Relaxed point defects in Ni6Ge2Si (P-62m)

Each is one defect in a periodic cell, named by the atoms that it adds and removes. Nearby atoms may have rearranged, and its site needn't be the most stable one. Unless it was free, the lattice is the bulk crystal's, which may come from another functional.

One interstitial C atom (CGe4Ni12Si2), relaxed in r2SCAN with the lattice free:
19
Lattice="-3.0283 -5.5121 0.2816 -6.0564 0.0001 -0.0002 0.0002 0.3328 -6.5298" pbc="T T T"
Ni -6.759 -1.121 -6.386
Ge -2.973 -1.593 -6.226
Ni -4.929 -1.901 -4.868
Ni -5.339 -4.84 -4.777
Ni -7.73 -3.179 -4.841
Si -2.938 -5.079 -4.678
Ni -0.945 -1.061 -3.609
Ge -3.134 -2.093 -3.252
Ni -4.375 0.113 -3.293
C -2.464 0.113 -3.292
Ge -6.162 -3.194 -3.051
Ni -3.973 -4.225 -2.694
Si -5.967 -0.207 -1.625
Ni -4.702 -2.107 -1.462
Ni -2.311 -0.447 -1.526
Ni -7.957 -3.386 -1.436
Ge -6.001 -3.693 -0.077
Ni -4.407 -0.054 -0.028
Ni -3.731 -4.165 0.082
